Relaxed structures from a DFT study of the ligand transfer F* + BCl3 → Cl* + BFCl2, which hands Cl to a top Al atom (originally bonded to 3 O and 3 F) on fluorinated α-Al2O3(0001), with 15.3 F per nm²

They can include metastable forms and reference structures, such as a clean host or a free molecule. Learned potentials proposed many of the starting structures, and made any amorphous part.

A slab (42 Al, 1 B, 3 Cl, 42 F and 42 O atoms), relaxed in r2SCAN+rVV10 with the first 28 atoms held:
130
Lattice="12.5758 0 0 -6.2879 10.891 0 0 0 22.5" pbc="T T F"
F 10.91 0.639 6
F 1.387 1.123 6
F 3.873 1.349 6
F 6.419 2.195 6
F 9.472 2.679 6
F -0.618 2.905 6
F 1.928 3.751 6
F 4.981 4.235 6
F 7.466 4.461 6
F -2.563 5.307 6
F 0.489 5.791 6
F 2.975 6.017 6
F 5.521 6.863 6
F -4.002 7.347 6
F -1.516 7.573 6
F 1.03 8.419 6
F 4.082 8.903 6
F 6.568 9.129 6
F -3.462 9.975 6
F -0.409 10.459 6
F 2.077 10.684 6
Al 5.391 1.038 6.824
Al 0.899 2.593 6.824
Al 8.984 4.149 6.824
Al 4.492 5.705 6.824
Al 0.001 7.261 6.824
Al -4.491 8.817 6.824
Al 3.594 10.373 6.824
Al 2.696 0.519 7.153
Al 10.78 2.075 7.153
Al 6.289 3.631 7.153
Al 1.797 5.186 7.153
Al -2.694 6.742 7.153
Al 5.39 8.298 7.153
Al 0.899 9.854 7.153
O 4.28 0.076 8.066
O 6.778 0.556 8.066
O 9.605 0.924 8.066
O -0.211 1.632 8.066
O 2.286 2.112 8.066
O 5.114 2.48 8.065
O 7.873 3.188 8.066
O 10.371 3.668 8.066
O 0.622 4.036 8.066
O 3.381 4.744 8.066
O 5.88 5.224 8.066
O 8.706 5.591 8.066
O -1.11 6.3 8.066
O 1.388 6.78 8.066
O 4.215 7.147 8.066
O 6.975 7.856 8.066
O -3.103 8.335 8.066
O -0.276 8.703 8.066
O 2.483 9.411 8.066
O 4.981 9.891 8.066
O -4.768 10.259 8.066
Al 0 0 8.881
Al 8.086 1.556 8.881
Al 3.594 3.112 8.881
Al -0.898 4.668 8.881
Al 7.187 6.223 8.881
Al 2.696 7.78 8.881
Al -1.796 9.335 8.881
Al 5.392 1.038 9.425
Al 0.899 2.594 9.426
Al 8.984 4.149 9.426
Al 4.492 5.705 9.426
Al 0 7.261 9.426
Al -4.491 8.816 9.425
Al 3.594 10.373 9.426
O 8.362 0.113 10.242
O 11.189 0.483 10.241
O 1.113 0.961 10.243
O 3.871 1.67 10.239
O 6.698 2.039 10.242
O 9.197 2.517 10.242
O -0.621 3.225 10.242
O 2.206 3.595 10.241
O 4.706 4.073 10.242
O 7.463 4.78 10.241
O -2.285 5.15 10.241
O 0.214 5.629 10.242
O 2.972 6.336 10.242
O 5.799 6.706 10.241
O 8.299 7.184 10.241
O -1.52 7.893 10.243
O 1.307 8.262 10.243
O 3.807 8.74 10.241
O 6.565 9.448 10.242
O -3.185 9.818 10.241
O -0.684 10.296 10.242
Al 2.697 0.521 11.157
Al 10.78 2.075 11.164
Al 6.289 3.631 11.163
Al 1.797 5.186 11.163
Al -2.695 6.742 11.163
Al 5.39 8.298 11.161
Al 0.899 9.854 11.164
Al 12.574 0 11.476
Al 8.086 1.556 11.477
Al 3.594 3.112 11.476
Al -0.898 4.668 11.476
Al 7.187 6.223 11.476
Al 2.695 7.779 11.477
Al -1.797 9.336 11.477
F 7.057 0.402 12.31
F 9.6 1.243 12.31
F -0.484 1.469 12.311
F 2.563 1.956 12.305
F 5.109 2.798 12.309
F 7.6 3.025 12.31
F -1.927 3.513 12.31
F 0.617 4.354 12.312
F 3.107 4.58 12.312
F 6.158 5.069 12.31
F 8.702 5.909 12.309
F -1.383 6.137 12.31
F 1.667 6.624 12.311
F 4.21 7.466 12.311
F 6.701 7.693 12.308
F -2.828 8.182 12.309
F -0.283 9.023 12.313
F 2.209 9.248 12.311
F 5.255 9.737 12.305
F -4.771 10.573 12.312
F -2.281 10.809 12.304
Cl 6.682 9.229 15.287
B -4.574 10.362 15.341
Cl 1.39 1.18 15.35
Cl -2.935 9.784 15.408

A slab (42 Al, 1 Cl, 41 F and 42 O atoms), relaxed in r2SCAN+rVV10 with the first 28 atoms held:
126
Lattice="12.5758 0 0 -6.2879 10.891 0 0 0 22.5" pbc="T T F"
F 10.91 0.639 6
F 1.387 1.123 6
F 3.873 1.349 6
F 6.419 2.195 6
F 9.472 2.679 6
F -0.618 2.905 6
F 1.928 3.751 6
F 4.981 4.235 6
F 7.466 4.461 6
F -2.563 5.307 6
F 0.489 5.791 6
F 2.975 6.017 6
F 5.521 6.863 6
F -4.002 7.347 6
F -1.516 7.573 6
F 1.03 8.419 6
F 4.082 8.903 6
F 6.568 9.129 6
F -3.462 9.975 6
F -0.409 10.459 6
F 2.077 10.684 6
Al 5.391 1.038 6.824
Al 0.899 2.593 6.824
Al 8.984 4.149 6.824
Al 4.492 5.705 6.824
Al 0.001 7.261 6.824
Al -4.491 8.817 6.824
Al 3.594 10.373 6.824
Al 6.285 3.629 7.148
Al 1.8 5.182 7.148
Al -2.69 6.743 7.146
Al 0.895 9.856 7.145
Al 2.674 0.513 7.166
Al 10.801 2.058 7.16
Al 5.396 8.324 7.161
O 9.572 0.936 8.043
O 2.308 2.132 8.041
O 6.986 7.824 8.04
O 4.278 0.077 8.073
O 6.766 0.555 8.064
O -0.2 1.631 8.081
O 5.119 2.484 8.069
O 7.863 3.198 8.065
O 10.369 3.666 8.071
O 0.632 4.046 8.06
O 3.39 4.753 8.07
O 5.88 5.227 8.077
O 8.717 5.588 8.072
O -1.111 6.293 8.075
O 1.387 6.776 8.068
O 4.223 7.152 8.083
O -3.092 8.32 8.07
O -0.28 8.697 8.07
O 2.464 9.414 8.055
O 4.973 9.897 8.089
O -4.764 10.244 8.088
Al 8.06 1.561 8.865
Al 3.598 3.113 8.878
Al -0.882 4.653 8.87
Al 7.196 6.223 8.856
Al 2.684 7.79 8.861
Al -1.797 9.336 8.877
Al 0.016 0.002 9.133
Al 5.378 1.035 9.429
Al 0.928 2.563 9.404
Al 8.98 4.156 9.407
Al 4.497 5.704 9.429
Al -0.002 7.249 9.429
Al -4.486 8.811 9.4
Al 3.585 10.415 9.385
O 8.342 0.117 10.232
O 11.131 0.496 10.208
O 1.164 1.002 10.219
O 3.872 1.671 10.248
O 9.166 2.53 10.221
O -0.603 3.204 10.219
O 2.22 3.603 10.235
O 7.459 4.778 10.24
O 2.984 6.344 10.249
O 3.751 8.773 10.211
O 6.597 9.35 10.202
O -0.685 10.29 10.243
O 6.689 2.035 10.25
O 4.716 4.081 10.254
O -2.283 5.109 10.275
O 0.218 5.617 10.255
O 5.814 6.73 10.289
O 8.316 7.169 10.26
O -1.514 7.874 10.266
O 1.298 8.25 10.252
O -3.186 9.797 10.255
Al 10.749 2.023 10.97
Al 5.331 8.404 10.95
Al 2.611 0.513 11.122
Al 6.284 3.622 11.166
Al 1.816 5.177 11.157
Al -2.667 6.717 11.17
Al 0.899 9.85 11.156
Al 7.214 6.203 11.442
Al 8.096 1.544 11.472
Al 3.587 3.083 11.475
Al -0.871 4.609 11.474
Al 2.699 7.772 11.47
Al -1.8 9.348 11.471
F 4.286 7.517 12.238
F 7.084 0.394 12.327
F 9.662 1.225 12.256
F 2.543 1.93 12.318
F 5.11 2.809 12.325
F 7.614 3.018 12.311
F -1.724 3.294 12.319
F 0.649 4.338 12.313
F 3.121 4.561 12.316
F 6.186 5.097 12.328
F 8.704 5.902 12.326
F -1.392 6.057 12.342
F 1.706 6.612 12.331
F -2.816 8.171 12.338
F -0.287 9.034 12.319
F 2.22 9.237 12.313
F -2.301 10.813 12.294
F 5.36 9.651 12.438
F 6.901 7.75 12.487
F -4.685 10.438 12.458
Al 6.848 9.364 13.234
Cl 6.956 9.298 15.28

A molecule (1 B, 2 Cl and 1 F atoms), relaxed in r2SCAN+rVV10:
4
pbc="F F F"
F 0.051 -0.773 -1.175
B 0.004 -0.054 -0.081
Cl -1.504 0.089 0.778
Cl 1.449 0.738 0.478
